Relaxed structures: P63mc CdS(11-20) on P41212 SiO2(100)

2 cells of CdS(11-20) on 3 of SiO2(100), with [0001] along [001]; the film is strained by +3.4% and +1.4% in the plane and −2.6% along its normal. The learned potential PET-MAD placed the film on the substrate, for up to three pairs of terminations. DFT then relaxed up to 6 Å on each side of the interface, with the rest of the substrate held and the rest of the film rigid, and the same atoms of each slab alone.

The interface (36 Cd, 96 O, 36 S and 48 Si atoms), relaxed in r2SCAN+rVV10:
216
Lattice="0 6.8552 0 -14.861 0 0 0 0 50.4" pbc="T T F"
O -13.724 3.572 6.964
O -8.771 3.572 6.964
O -3.817 3.572 6.964
O -14.232 6.293 7.443
O -9.278 6.293 7.443
O -4.325 6.293 7.443
O -11.822 5.474 7.523
O -6.868 5.474 7.523
O -1.915 5.474 7.523
Si -13.369 4.84 7.726
Si -8.415 4.84 7.726
Si -3.462 4.84 7.726
Si -10.774 6.593 7.768
Si -5.82 6.593 7.768
Si -0.867 6.593 7.768
O -11.195 1.179 8.234
O -6.242 1.179 8.234
O -1.288 1.179 8.234
O -13.518 4.765 9.383
O -8.565 4.765 9.383
O -3.611 4.765 9.383
Si -11.424 1.758 9.759
Si -6.471 1.758 9.759
Si -1.517 1.758 9.759
O -12.955 2.177 9.956
O -8.001 2.177 9.956
O -3.048 2.177 9.956
O -10.469 3.012 10.043
O -5.515 3.012 10.043
O -0.561 3.012 10.043
Si -13.883 3.47 10.265
Si -8.929 3.47 10.265
Si -3.976 3.47 10.265
O -11.065 0.462 10.668
O -6.112 0.462 10.668
O -1.158 0.462 10.668
O -13.687 3.877 11.815
O -8.733 3.877 11.815
O -3.779 3.877 11.815
Si -10.872 0 12.21
Si -5.918 0 12.21
Si -0.964 0 12.21
O -14.292 6.405 12.42
O -9.338 6.405 12.42
O -4.385 6.405 12.42
O -11.815 5.591 12.549
O -6.862 5.591 12.549
O -1.908 5.591 12.549
Si -13.348 5.141 12.759
Si -8.395 5.141 12.759
Si -3.441 5.141 12.759
O -11.21 1.264 13.154
O -6.256 1.264 13.154
O -1.302 1.264 13.154
O -13.559 4.691 14.292
O -8.605 4.691 14.292
O -3.651 4.691 14.292
Si -11.42 1.714 14.687
Si -6.466 1.714 14.687
Si -1.513 1.714 14.687
O -12.953 2.164 14.897
O -7.999 2.164 14.897
O -3.046 2.164 14.897
O -10.476 2.978 15.025
O -5.523 2.978 15.025
O -0.569 2.978 15.025
Si -13.897 3.428 15.235
Si -8.943 3.428 15.235
Si -3.989 3.428 15.235
O -11.082 0.45 15.631
O -6.128 0.45 15.631
O -1.174 0.45 15.631
O -13.687 3.877 16.769
O -8.733 3.877 16.769
O -3.779 3.877 16.769
Si -10.872 0 17.164
Si -5.918 0 17.164
Si -0.964 0 17.164
O -14.292 6.405 17.374
O -9.338 6.405 17.374
O -4.385 6.405 17.374
O -11.815 5.591 17.502
O -6.862 5.591 17.502
O -1.908 5.591 17.502
Si -13.348 5.141 17.712
Si -8.395 5.141 17.712
Si -3.441 5.141 17.712
O -11.21 1.264 18.108
O -6.256 1.264 18.108
O -1.302 1.264 18.108
O -13.559 4.691 19.246
O -8.605 4.691 19.246
O -3.651 4.691 19.246
Si -11.42 1.714 19.641
Si -6.466 1.714 19.641
Si -1.513 1.714 19.641
O -12.953 2.164 19.851
O -7.999 2.164 19.851
O -3.046 2.164 19.851
O -10.476 2.978 19.979
O -5.523 2.978 19.979
O -0.569 2.978 19.979
Si -13.897 3.428 20.189
Si -8.943 3.428 20.189
Si -3.989 3.428 20.189
O -11.14 0.481 20.623
O -6.106 0.486 20.643
O -1.211 0.467 20.597
O -13.579 3.79 21.729
O -3.753 3.806 21.742
O -8.737 3.967 21.688
O -14.118 6.308 21.938
Si -0.807 6.711 22.018
Si -10.856 0.087 22.162
O -9.272 6.605 22.209
Si -5.845 6.828 22.163
O -1.779 5.456 22.315
O -4.311 6.302 22.287
Si -13.206 5.129 22.543
O -11.664 5.558 22.451
O -6.866 5.619 22.515
Si -3.321 5.083 22.621
Si -8.447 5.269 22.601
O -0.918 0.898 23.225
O -5.995 1.175 23.205
O -11.306 1.272 23.167
O -13.601 4.867 24.089
O -8.987 4.891 24.073
O -3.367 4.671 24.207
O -2.946 2.019 24.316
O -7.837 2.553 24.335
Si -1.389 1.613 24.566
Si -6.406 1.834 24.623
O -0.536 2.998 24.717
Si -11.441 1.642 24.772
O -5.329 3.066 24.869
Si -3.758 3.268 24.939
O -12.868 2.46 25.032
Si -8.909 3.558 24.992
O -10.336 2.808 25.084
Si -13.943 3.644 25.063
O -11.407 0.341 25.654
O -1.2 0.754 25.932
O -6.456 0.906 25.902
Cd -1.821 5.691 26.714
S -2.954 3.429 26.936
S -8.312 4.306 26.864
Cd -10.264 5.968 26.913
S -14.304 4.565 26.996
Cd -7.485 1.953 27.443
Cd -0.547 2.242 27.494
S -9.382 0.82 28.498
S -3.35 6.017 29.063
S -13.664 1.696 29.193
Cd -11.06 2.517 29.154
S -11.22 4.988 29.23
Cd -13.408 6.047 29.332
S -5.941 2.337 29.432
Cd -3.785 3.549 29.433
Cd -5.667 6.742 29.664
Cd -9.777 6.407 30.954
S -2.345 2.333 31.154
Cd -14.73 2.95 31.213
S -7.279 5.632 31.188
Cd -7.481 3.069 31.309
S 0 5.514 31.306
Cd -2.294 6.62 31.295
S -9.775 2.118 31.447
S -13.456 2.271 33.257
S -6.025 2.271 33.257
Cd -11.049 3.128 33.256
Cd -3.619 3.128 33.256
S -11.073 5.7 33.256
S -3.642 5.7 33.256
Cd -13.494 6.556 33.257
Cd -6.064 6.556 33.257
S -9.741 2.271 35.278
S -2.31 2.271 35.278
Cd -14.764 3.128 35.277
Cd -7.334 3.128 35.277
S -14.788 5.7 35.276
S -7.357 5.7 35.276
Cd -9.779 6.556 35.277
Cd -2.348 6.556 35.277
S -13.456 2.271 37.298
S -6.025 2.271 37.298
Cd -11.049 3.128 37.297
Cd -3.619 3.128 37.297
S -11.073 5.7 37.297
S -3.642 5.7 37.297
Cd -13.494 6.556 37.298
Cd -6.064 6.556 37.298
S -9.75 2.303 39.334
S -2.32 2.303 39.334
Cd -14.77 3.164 39.265
Cd -7.34 3.164 39.265
S -14.779 5.73 39.339
S -7.349 5.73 39.339
Cd -9.759 6.592 39.264
Cd -2.328 6.592 39.264
S -13.481 2.32 41.315
S -6.051 2.32 41.315
S -11.048 5.745 41.314
S -3.617 5.745 41.314
Cd -11.06 3.163 41.404
Cd -3.63 3.163 41.404
Cd -13.465 6.59 41.408
Cd -6.035 6.59 41.408
Cd -9.373 0.02 42.827
Cd -1.942 0.02 42.827
Cd -7.721 3.444 42.834
Cd -0.29 3.444 42.834
S -9.836 2.353 43.442
S -2.405 2.353 43.442
S -14.694 5.778 43.439
S -7.263 5.778 43.439

The strained slab of P63mc CdS(11-20) alone (36 Cd and 36 S atoms), relaxed in r2SCAN+rVV10:
72
Lattice="0 6.8552 0 -14.861 0 0 0 0 30.24" pbc="T T F"
S -8.937 1.955 6.959
S -1.506 1.955 6.959
S -13.795 5.384 6.957
S -6.365 5.384 6.957
Cd -14.255 0.862 7.567
Cd -6.824 0.863 7.567
Cd -8.476 4.288 7.571
Cd -1.045 4.288 7.571
Cd -10.163 1.148 8.994
Cd -2.733 1.148 8.994
Cd -12.566 4.576 8.989
Cd -5.136 4.576 8.989
S -12.583 1.994 9.084
S -5.153 1.994 9.084
S -10.15 5.422 9.083
S -2.719 5.422 9.083
Cd -13.873 1.144 11.13
Cd -6.442 1.144 11.13
S -8.853 2.004 11.065
S -1.422 2.004 11.065
Cd -8.861 4.571 11.13
Cd -1.431 4.571 11.13
S -13.882 5.433 11.061
S -6.451 5.433 11.061
Cd -10.152 1.18 13.097
Cd -2.722 1.18 13.097
S -12.559 2.038 13.098
S -5.128 2.038 13.098
Cd -12.597 4.607 13.098
Cd -5.167 4.607 13.098
S -10.176 5.463 13.097
S -2.745 5.463 13.097
Cd -13.867 1.18 15.118
Cd -6.437 1.18 15.118
S -8.844 2.038 15.119
S -1.413 2.038 15.119
Cd -8.882 4.607 15.118
Cd -1.451 4.607 15.118
S -13.891 5.463 15.117
S -6.46 5.463 15.117
Cd -10.152 1.18 17.138
Cd -2.722 1.18 17.138
S -12.559 2.038 17.139
S -5.128 2.038 17.139
Cd -12.597 4.607 17.139
Cd -5.167 4.607 17.139
S -10.176 5.463 17.138
S -2.745 5.463 17.138
Cd -13.873 1.144 19.106
Cd -6.443 1.144 19.106
Cd -8.862 4.571 19.105
Cd -1.431 4.571 19.105
S -8.853 2.005 19.175
S -1.423 2.005 19.175
S -13.882 5.433 19.18
S -6.452 5.433 19.18
Cd -10.163 1.145 21.245
Cd -2.732 1.145 21.245
S -12.584 1.989 21.156
S -5.154 1.989 21.156
Cd -12.568 4.573 21.249
Cd -5.138 4.573 21.249
S -10.151 5.418 21.155
S -2.72 5.418 21.155
Cd -14.254 0.864 22.675
Cd -6.824 0.864 22.675
Cd -8.476 4.288 22.668
Cd -1.045 4.288 22.668
S -8.938 1.955 23.283
S -1.508 1.955 23.283
S -13.796 5.386 23.28
S -6.366 5.386 23.28

The interface (36 Cd, 96 O, 36 S and 48 Si atoms), relaxed in r2SCAN+rVV10:
216
Lattice="0 6.8552 0 -14.861 0 0 0 0 50.4" pbc="T T F"
O -11.185 0.324 6.589
O -6.232 0.324 6.589
O -1.278 0.324 6.589
Si -10.905 0.175 8.066
Si -5.951 0.175 8.066
Si -0.997 0.175 8.066
O -14.288 6.581 8.536
O -9.335 6.581 8.536
O -4.381 6.581 8.536
O -11.733 5.717 8.848
O -6.78 5.717 8.848
O -1.826 5.717 8.848
O -11.212 1.395 9.136
O -6.258 1.395 9.136
O -1.304 1.395 9.136
Si -13.257 5.606 9.141
Si -8.303 5.606 9.141
Si -3.35 5.606 9.141
O -13.701 4.533 10.189
O -8.747 4.533 10.189
O -3.793 4.533 10.189
Si -11.48 1.703 10.674
Si -6.527 1.703 10.674
Si -1.573 1.703 10.674
O -13.046 2.079 10.909
O -8.092 2.079 10.909
O -3.138 2.079 10.909
O -10.587 2.967 11.154
O -5.633 2.967 11.154
O -0.68 2.967 11.154
Si -13.985 3.332 11.265
Si -9.031 3.332 11.265
Si -4.078 3.332 11.265
O -11.117 0.414 11.588
O -6.164 0.414 11.588
O -1.21 0.414 11.588
O -13.687 3.877 12.739
O -8.733 3.877 12.739
O -3.779 3.877 12.739
Si -10.872 0 13.134
Si -5.918 0 13.134
Si -0.964 0 13.134
O -14.292 6.405 13.344
O -9.338 6.405 13.344
O -4.385 6.405 13.344
O -11.815 5.591 13.473
O -6.862 5.591 13.473
O -1.908 5.591 13.473
Si -13.348 5.141 13.683
Si -8.395 5.141 13.683
Si -3.441 5.141 13.683
O -11.21 1.264 14.078
O -6.256 1.264 14.078
O -1.302 1.264 14.078
O -13.559 4.691 15.216
O -8.605 4.691 15.216
O -3.651 4.691 15.216
Si -11.42 1.714 15.611
Si -6.466 1.714 15.611
Si -1.513 1.714 15.611
O -12.953 2.164 15.821
O -7.999 2.164 15.821
O -3.046 2.164 15.821
O -10.476 2.978 15.949
O -5.523 2.978 15.949
O -0.569 2.978 15.949
Si -13.897 3.428 16.159
Si -8.943 3.428 16.159
Si -3.989 3.428 16.159
O -11.082 0.45 16.555
O -6.128 0.45 16.555
O -1.174 0.45 16.555
O -13.687 3.877 17.693
O -8.733 3.877 17.693
O -3.779 3.877 17.693
Si -10.872 0 18.088
Si -5.918 0 18.088
Si -0.964 0 18.088
O -14.292 6.405 18.298
O -9.338 6.405 18.298
O -4.385 6.405 18.298
O -11.815 5.591 18.426
O -6.862 5.591 18.426
O -1.908 5.591 18.426
Si -13.348 5.141 18.636
Si -8.395 5.141 18.636
Si -3.441 5.141 18.636
O -11.21 1.264 19.032
O -6.256 1.264 19.032
O -1.302 1.264 19.032
O -13.559 4.691 20.169
O -8.605 4.691 20.169
O -3.651 4.691 20.169
Si -11.42 1.714 20.565
Si -6.466 1.714 20.565
Si -1.513 1.714 20.565
O -12.953 2.164 20.775
O -7.999 2.164 20.775
O -3.046 2.164 20.775
O -10.476 2.978 20.903
O -5.523 2.978 20.903
O -0.569 2.978 20.903
Si -13.897 3.428 21.113
Si -8.943 3.428 21.113
Si -3.989 3.428 21.113
O -11.018 0.431 21.424
O -6.211 0.464 21.532
O -1.211 0.581 21.709
O -3.747 3.832 22.646
O -13.656 3.926 22.622
O -8.661 3.794 22.657
O -4.231 6.421 22.866
Si -10.666 6.799 22.909
O -9.123 6.335 22.956
Si -5.794 6.772 22.979
O -11.685 5.601 23.224
Si -0.945 6.825 23.199
O -6.682 5.457 23.315
O -14.24 6.425 23.267
O -1.859 5.498 23.417
Si -8.247 5.104 23.49
Si -13.219 5.194 23.529
Si -3.438 5.165 23.499
O -10.751 1.165 23.933
O -5.987 1.009 24.145
O -1.325 0.939 24.455
O -12.873 2.121 24.964
O -4.054 4.962 24.98
O -13.228 4.745 25.066
O -8.569 4.808 25.06
O -8.049 2.192 25.188
Si -11.331 1.773 25.301
O -3.082 2.644 25.335
O -0.406 3.208 25.32
Si -6.551 1.662 25.494
Si -1.577 2.118 25.529
O -10.482 3.127 25.608
Si -13.678 3.341 25.718
Si -8.909 3.398 25.841
O -5.622 2.922 25.912
Si -4.174 3.684 25.987
S -11.113 0.442 26.934
S -6.713 0.28 27.135
O -13.296 3.149 27.248
Cd -8.972 5.969 27.338
O -8.508 3.678 27.375
O -3.883 4.189 27.471
S -1.466 1.958 27.69
S -14.472 5.836 27.723
Cd -1.716 4.603 28.009
Cd -13.818 1.254 28.2
Cd -7.526 2.245 28.662
Cd -12.744 4.58 28.97
Cd -4.901 4.609 29.525
S -10.27 5.352 29.532
Cd -2.967 1.238 29.572
Cd -10.716 0.912 29.755
S -5.288 2.17 29.822
S -2.768 5.677 30.066
S -12.655 2.299 30.172
S -8.825 1.992 31.233
S -6.506 5.379 31.489
S -1.54 2.094 31.585
Cd -8.957 4.583 31.554
S -13.764 5.45 31.565
Cd -14.106 1.047 31.818
Cd -6.467 1.022 31.764
Cd -1.225 4.603 31.784
Cd -10.157 1.177 33.634
Cd -2.726 1.177 33.634
S -12.563 2.035 33.635
S -5.133 2.035 33.635
Cd -12.601 4.605 33.634
Cd -5.171 4.605 33.634
S -10.18 5.461 33.633
S -2.75 5.461 33.633
Cd -13.872 1.177 35.654
Cd -6.441 1.177 35.654
S -8.848 2.035 35.655
S -1.418 2.035 35.655
Cd -8.886 4.605 35.655
Cd -1.456 4.605 35.655
S -13.895 5.461 35.654
S -6.465 5.461 35.654
Cd -10.157 1.177 37.675
Cd -2.726 1.177 37.675
S -12.563 2.035 37.675
S -5.133 2.035 37.675
Cd -12.601 4.605 37.675
Cd -5.171 4.605 37.675
S -10.18 5.461 37.674
S -2.75 5.461 37.674
Cd -13.878 1.141 39.642
Cd -6.447 1.141 39.642
Cd -8.866 4.569 39.642
Cd -1.436 4.569 39.642
S -8.858 2.002 39.711
S -1.427 2.002 39.711
S -13.886 5.431 39.716
S -6.456 5.431 39.716
S -12.588 1.986 41.692
S -5.158 1.986 41.692
S -10.155 5.415 41.692
S -2.725 5.415 41.692
Cd -10.167 1.143 41.781
Cd -2.737 1.143 41.781
Cd -12.573 4.57 41.786
Cd -5.142 4.57 41.786
Cd -14.259 0.861 43.211
Cd -6.828 0.861 43.211
Cd -8.48 4.286 43.205
Cd -1.05 4.286 43.205
S -8.943 1.952 43.819
S -1.513 1.952 43.819
S -13.801 5.383 43.817
S -6.37 5.383 43.817
